Relaxed structures from a DFT study of the reaction OH* + EtSH → SEt* + H2O (surface group's replacement) on hydroxylated hexagonal La2O3(0001), with 10.0 OH per nm²

They can include metastable forms and reference structures, such as a clean host or a free molecule. Learned potentials proposed many of the starting structures, and made any amorphous part.

A slab (C2H16La36O59S), relaxed in r2SCAN+rVV10 with the first 45 atoms held:
114
Lattice="11.7859 0 0 -5.893 10.2069 0 0 0 30" pbc="T T F"
O 1.963 1.134 6
O 5.892 1.134 6
O 9.82 1.134 6
O -0.001 4.536 6
O 3.927 4.536 6
O 7.856 4.536 6
O -1.966 7.938 6
O 1.963 7.938 6
O 5.892 7.938 6
La -0.001 2.267 6.603
La 3.928 2.267 6.603
La 7.856 2.267 6.603
La -1.965 5.67 6.603
La 1.963 5.67 6.603
La 5.892 5.67 6.603
La -3.93 9.072 6.603
La -0.001 9.072 6.603
La 3.928 9.072 6.603
O 3.926 0 8.106
O 7.855 0 8.106
O 11.784 0 8.106
O 1.962 3.402 8.106
O 5.891 3.402 8.106
O 9.82 3.402 8.106
O -0.002 6.805 8.106
O 3.926 6.805 8.106
O 7.855 6.805 8.106
La 1.96 1.131 9.585
La 5.888 1.131 9.585
La 9.817 1.131 9.585
La -0.005 4.533 9.585
La 3.924 4.533 9.585
La 7.853 4.533 9.585
La -1.969 7.936 9.585
La 1.96 7.936 9.585
La 5.888 7.936 9.585
O -0.004 2.265 10.241
O 3.924 2.265 10.241
O 7.853 2.265 10.241
O -1.968 5.668 10.241
O 1.96 5.668 10.241
O 5.889 5.668 10.241
O -3.933 9.07 10.241
O -0.004 9.07 10.241
O 3.924 9.07 10.241
O 5.88 1.046 12.014
O 1.896 1.164 12.039
O 9.888 1.176 12.038
O 5.886 7.93 11.96
O 3.976 4.571 12.098
O 7.783 4.577 12.08
O -1.911 7.885 12.128
O 1.93 7.905 12.136
O -0.005 4.557 12.251
La 3.907 2.218 12.674
La 7.86 2.222 12.679
La -2.06 5.632 12.745
La 2.038 5.639 12.749
La 5.885 5.78 12.727
La -3.971 9.084 12.745
La 0 9.076 12.669
La -0.005 2.239 12.808
La 3.991 9.111 12.751
O 5.869 2.788 14.196
O 5.999 9.877 14.191
O 2.48 3.207 14.308
O 9.196 3.259 14.336
O -4.023 7.161 14.311
O 4.023 7.277 14.323
O 3.644 0.16 14.424
O 8.117 0.267 14.391
H 5.875 3.659 14.671
O 0.016 8.714 15.048
O 1.709 5.82 15.133
O -1.667 5.866 15.12
O 5.841 5.199 15.221
O -0.093 2.356 15.347
La 5.914 0.815 15.736
La 1.947 1.325 15.716
La 5.897 7.815 15.747
La 3.675 4.611 15.846
La 8.058 4.719 15.805
La 9.622 1.418 15.871
La -2.044 7.996 15.896
La 2.089 7.999 15.904
La -0.009 4.628 16.17
O 4.179 2.287 16.649
O 7.38 2.54 16.732
O -4.119 9.357 16.774
O 4.399 9.458 16.779
O 3.878 6.621 17.237
O 7.925 6.619 17.293
O 0.079 6.894 17.272
O 1.77 9.997 17.333
O 1.848 3.547 17.381
O -1.912 3.614 17.381
H 4.12 2.205 17.605
H 7.498 2.267 17.648
H 3.88 9.396 17.59
H -3.99 9.111 17.694
H 1.194 9.962 18.11
H -3.761 6.693 18.245
H 3.879 6.714 18.193
H -0.063 7.259 18.152
H 2.013 3.457 18.323
H 9.616 3.631 18.305
S -1.171 9.643 18.346
H 2.783 0.889 18.597
C 3.504 0.425 19.282
H 4.753 2.188 19.548
H -2.967 9.955 19.916
C 4.159 1.492 20.148
H 3.411 2.066 20.703
H 4.842 1.031 20.863
